Relaxed surfaces of BO2H (P212121)

Miller indices refer to the conventional cell with roughly a = 4.0 Å, b = 4.1 Å, c = 6.5 Å. A slab's termination, or an adsorbate's site, needn't be the most stable one. Unless it was free, the lattice is the bulk crystal's, which may come from another functional.

A (001) slab (8 B, 8 H and 16 O atoms), relaxed in r2SCAN:
32
Lattice="4.0505 0 0 0 4.0978 0 0 0 26.2622" pbc="T T F"
O 3.406 3.22 6.424
H 0.313 3.33 6.373
B 2.892 3.788 7.524
O 1.631 3.542 7.905
O 3.663 0.578 8.352
H 2.972 0.952 9.02
B 0.893 4.081 9.024
O 1.644 1.018 9.69
O 0.377 3.062 9.911
B 1.146 2.052 10.547
H 3.013 3.076 10.664
O 2.337 2.667 11.287
O 0.31 1.423 11.647
H 0.983 1.014 12.274
B 3.176 2.041 12.387
O 2.397 1.029 13.022
O 3.679 3.078 13.24
B 2.9 4.09 13.875
H 1.042 3.063 13.988
O 1.716 3.472 14.615
O 3.739 0.618 14.975
H 3.062 1.027 15.598
B 0.88 0.003 15.715
O 1.648 1.013 16.351
O 0.382 3.067 16.572
B 1.132 2.032 17.238
H 3.104 3.001 17.242
O 2.413 2.626 17.91
O 0.395 1.493 18.357
B 3.183 1.739 18.738
O 2.67 1.171 19.838
H 1.713 1.281 19.889

A (001) slab (8 B, 8 H and 16 O atoms), relaxed in r2SCAN:
32
Lattice="4.0505 0 0 0 4.0978 0 0 0 28.0951" pbc="T T F"
H 3.083 3.266 6.844
O 2.785 2.381 7.071
B 2.991 2.077 8.376
O 2.477 0.907 8.833
O 3.632 2.971 9.239
B 2.91 4.073 9.802
H 1.034 3.044 9.93
O 1.689 3.489 10.541
O 3.713 0.613 10.906
H 3.029 1.01 11.533
B 0.852 0.006 11.64
O 1.633 1.02 12.271
O 0.354 3.068 12.499
B 1.134 2.055 13.13
H 2.998 3.075 13.237
O 2.321 2.671 13.866
O 0.296 1.427 14.23
H 0.972 1.023 14.858
B 3.159 2.043 14.965
O 2.38 1.03 15.596
O 3.658 3.078 15.824
B 2.877 4.092 16.455
H 1.004 3.088 16.562
O 1.688 3.485 17.189
O 3.714 0.608 17.554
H 3.059 1.054 18.166
B 0.885 0.025 18.293
O 1.607 1.127 18.856
O 0.452 3.19 19.263
B 0.966 2.02 19.719
O 0.759 1.717 21.025
H 1.058 0.832 21.251

A (103) slab (24 B, 24 H and 48 O atoms), relaxed in r2SCAN:
96
Lattice="4.0505 0 0 0 13.9763 0 0 0 24.6769" pbc="T T F"
H 3.216 2.771 5.736
O 0.884 1.189 6.36
O 3.769 8.678 6.395
H 0.128 4.949 6.488
O 0.946 5.467 6.504
O 3.501 3.045 6.613
H 3.393 7.803 6.555
H 1.215 0.428 6.852
B 0.341 2.14 7.157
O 3.906 10.857 7.238
B 3.406 9.564 7.337
B 1.397 5.69 7.745
O 2.616 6.208 7.972
B 3.543 11.907 8.026
O 0.264 13.024 8.135
O 2.579 9.253 8.407
O 0.565 2.329 8.496
H 1.997 10.972 8.719
O 2.393 11.864 8.781
O 0.591 5.367 8.895
H 3.146 2.733 9.146
B 3.357 6.229 9.207
O 1.831 0.402 9.283
B 1.047 13.242 9.266
B 1.335 1.697 9.528
O 3.873 7.537 9.52
B 3.08 8.706 9.627
H 1.267 5.351 9.668
O 2.495 2.642 9.892
H 1.203 7.876 10.157
O 2.62 5.614 10.282
O 3.928 9.78 10.323
O 0.618 12.646 10.468
O 1.895 8.495 10.566
H 3.241 10.402 10.73
O 0.485 1.697 10.794
B 3.361 2.601 11.148
H 3.176 13.079 11.118
B 1.06 9.558 11.249
O 1.856 10.748 11.33
O 3.883 3.907 11.421
H 1.159 1.656 11.539
B 3.117 5.102 11.521
B 1.372 12.08 11.535
O 2.545 12.976 11.882
H 1.265 4.244 12.113
O 2.579 2.013 12.186
O 3.956 6.166 12.208
O 1.931 4.905 12.469
O 0.554 9.059 12.491
H 3.29 6.827 12.564
O 0.52 12.072 12.795
H 3.185 9.415 13.138
B 3.397 12.968 13.142
B 1.092 5.97 13.156
O 3.881 0.323 13.347
O 1.858 7.165 13.256
B 3.086 1.513 13.427
B 1.336 8.471 13.529
H 1.151 11.969 13.559
H 1.215 0.669 13.947
O 2.51 9.375 13.882
O 3.92 2.576 14.111
O 2.643 12.402 14.209
O 1.903 1.291 14.354
O 0.595 5.458 14.395
H 3.228 3.196 14.52
O 0.47 8.43 14.785
B 1.055 2.365 15.049
H 3.292 5.721 15.009
B 3.36 9.375 15.149
O 1.848 3.535 15.157
O 3.857 10.67 15.394
B 3.072 11.806 15.41
B 1.332 4.843 15.47
H 1.12 8.339 15.531
O 2.617 5.705 15.782
O 0.367 13.184 15.896
H 4.022 0.1 15.958
O 2.591 8.743 16.181
O 0.553 1.819 16.27
O 2.289 12.024 16.542
O 0.591 4.864 16.704
B 1.517 13.141 16.651
B 3.422 5.382 16.932
B 1.38 1.508 17.339
O 1.881 0.215 17.439
B 2.367 8.931 17.52
H 3.24 10.643 17.825
H 1.368 3.269 18.122
O 1.475 8.026 18.064
O 2.971 5.605 18.173
H 2.154 6.123 18.189
O 1.743 2.394 18.282
O 2.91 9.882 18.317
H 1.191 8.301 18.941
